Relaxed point defects in Bi4GeSe7 (P-3m1)

Each is one defect in a periodic cell, named by the atoms that it adds and removes. Nearby atoms may have rearranged, and its site needn't be the most stable one. Unless it was free, the lattice is the bulk crystal's, which may come from another functional.

Ge in place of one Bi atom (Bi63Ge17Se112, charge -1), relaxed in r2SCAN+rVV10:
192
Lattice="16.4541 0 0 8.2271 14.2497 0 0 0 22.8266" pbc="T T T"
Ge 0.009 0.014 0.016
Ge 14.408 3.549 0.018
Ge 6.165 3.555 0.011
Ge 10.288 3.555 0.014
Ge 18.497 3.561 0.015
Ge 8.229 7.123 0
Ge 12.353 7.122 0.014
Ge 20.561 7.124 0.015
Ge 10.289 10.694 0.015
Ge 22.622 10.698 0.012
Ge 4.008 0.067 0.079
Ge 12.449 0.06 0.077
Ge 16.454 6.999 0.077
Se 2.071 1.173 1.524
Se 14.375 1.173 1.525
Se 16.453 4.768 1.52
Se 6.157 1.188 1.559
Se 10.29 1.187 1.559
Se 4.103 4.741 1.558
Se 8.224 4.744 1.555
Se 12.344 4.742 1.559
Se 6.165 8.307 1.555
Se 10.281 8.31 1.555
Se 14.392 8.299 1.561
Se 18.508 8.298 1.559
Se 8.223 11.878 1.558
Se 12.326 11.874 1.562
Se 16.45 11.871 1.562
Se 20.573 11.877 1.561
Bi 4.056 2.377 3.533
Bi 8.226 2.37 3.516
Bi 12.397 2.379 3.534
Bi 6.157 5.931 3.516
Bi 10.295 5.931 3.517
Bi 14.425 5.888 3.53
Bi 18.483 5.886 3.531
Bi 8.226 9.516 3.518
Bi 12.346 9.502 3.515
Bi 16.455 9.489 3.51
Bi 20.564 9.502 3.516
Bi 10.252 13.11 3.529
Bi 14.388 13.066 3.512
Bi 18.519 13.067 3.513
Bi 22.654 13.11 3.533
Ge 16.451 2.37 3.621
Se 16.45 0.151 5.042
Se 14.529 3.482 5.04
Se 18.368 3.479 5.038
Se 12.34 0 5.095
Se 6.144 3.551 5.079
Se 10.297 3.552 5.08
Se 8.222 7.122 5.076
Se 12.354 7.104 5.079
Se 16.451 7.116 5.095
Se 20.545 7.107 5.079
Se 10.274 10.705 5.081
Se 14.398 10.686 5.085
Se 18.501 10.686 5.084
Se 22.623 10.707 5.079
Se 12.33 14.247 5.094
Se 16.449 14.24 5.085
Se 2.06 1.19 7.892
Se 6.175 1.184 7.894
Se 10.289 1.184 7.893
Se 14.404 1.189 7.892
Se 4.107 4.744 7.887
Se 8.232 4.744 7.891
Se 12.356 4.743 7.889
Se 16.46 4.748 7.892
Se 6.17 8.316 7.89
Se 10.293 8.316 7.891
Se 14.407 8.314 7.894
Se 18.512 8.314 7.893
Se 8.231 11.89 7.888
Se 12.349 11.878 7.894
Se 16.459 11.876 7.894
Se 20.569 11.878 7.894
Bi 4.116 2.375 9.465
Bi 8.232 2.374 9.468
Bi 12.348 2.374 9.465
Bi 16.459 2.375 9.467
Bi 6.173 5.936 9.457
Bi 10.292 5.936 9.458
Bi 14.405 5.936 9.465
Bi 18.514 5.936 9.465
Bi 8.231 9.504 9.457
Bi 12.347 9.501 9.467
Bi 16.459 9.501 9.47
Bi 20.571 9.501 9.467
Bi 10.288 13.066 9.465
Bi 14.403 13.063 9.47
Bi 18.515 13.063 9.47
Bi 22.629 13.066 9.465
Se 0.001 0 11.411
Se 4.113 0 11.411
Se 8.228 -0.001 11.41
Se 12.342 -0.001 11.411
Se 2.056 3.561 11.411
Se 6.17 3.562 11.408
Se 10.286 3.561 11.408
Se 14.399 3.561 11.411
Se 4.114 7.123 11.408
Se 8.228 7.124 11.4
Se 12.342 7.123 11.408
Se 16.455 7.123 11.411
Se 6.172 10.687 11.408
Se 10.284 10.687 11.408
Se 14.398 10.687 11.41
Se 18.512 10.686 11.41
Bi 8.224 4.748 13.348
Bi 6.167 8.31 13.348
Bi 10.281 8.31 13.348
Bi 2.053 1.185 13.353
Bi 6.167 1.186 13.353
Bi 10.281 1.186 13.352
Bi 14.394 1.185 13.353
Bi 4.111 4.748 13.352
Bi 12.337 4.748 13.352
Bi 16.451 4.747 13.353
Bi 14.394 8.31 13.352
Bi 18.508 8.31 13.353
Bi 8.224 11.872 13.352
Bi 12.337 11.872 13.352
Bi 16.451 11.873 13.356
Bi 20.565 11.872 13.352
Se 4.11 2.373 14.925
Se 8.224 2.375 14.922
Se 12.337 2.374 14.925
Se 16.45 2.373 14.927
Se 6.167 5.935 14.922
Se 10.281 5.935 14.922
Se 14.393 5.935 14.925
Se 18.508 5.935 14.925
Se 8.224 9.498 14.922
Se 12.335 9.496 14.923
Se 16.45 9.497 14.925
Se 20.567 9.496 14.923
Se 10.28 13.059 14.926
Se 14.394 13.06 14.926
Se 18.509 13.06 14.925
Se 22.621 13.059 14.925
Se 8.233 0.028 17.749
Se 8.233 7.128 17.75
Se 14.379 10.676 17.747
Se 18.539 10.675 17.749
Se 0.006 0.005 17.759
Se 4.115 0.006 17.754
Se 12.352 0.004 17.753
Se 2.059 3.562 17.759
Se 6.174 3.566 17.758
Se 10.291 3.566 17.756
Se 14.405 3.562 17.758
Se 4.12 7.123 17.757
Se 12.347 7.127 17.757
Se 16.458 7.122 17.754
Se 6.177 10.688 17.757
Se 10.29 10.692 17.756
Bi 2.062 1.184 19.328
Bi 6.181 1.176 19.325
Bi 10.276 1.174 19.324
Bi 14.395 1.185 19.327
Bi 8.23 4.748 19.316
Bi 4.115 4.75 19.33
Bi 12.342 4.75 19.33
Bi 16.456 4.752 19.327
Bi 6.171 8.314 19.316
Bi 10.288 8.314 19.315
Bi 14.406 8.325 19.327
Bi 18.507 8.326 19.323
Bi 8.231 11.875 19.331
Bi 12.36 11.874 19.325
Bi 20.556 11.874 19.326
Bi 16.457 11.874 19.375
Se 4.115 2.386 21.286
Se 8.233 2.381 21.292
Se 12.351 2.391 21.284
Se 16.457 2.376 21.285
Se 6.175 5.939 21.29
Se 10.288 5.94 21.29
Se 14.393 5.931 21.284
Se 18.52 5.929 21.286
Se 8.23 9.502 21.29
Se 12.341 9.501 21.292
Se 16.459 9.538 21.26
Se 20.574 9.5 21.292
Se 14.432 13.047 21.26
Se 18.486 13.047 21.26
Se 10.273 13.062 21.284
Se 22.641 13.059 21.282
Ge 14.403 10.691 22.813
Ge 18.508 10.689 22.82
Ge 16.457 14.243 22.82
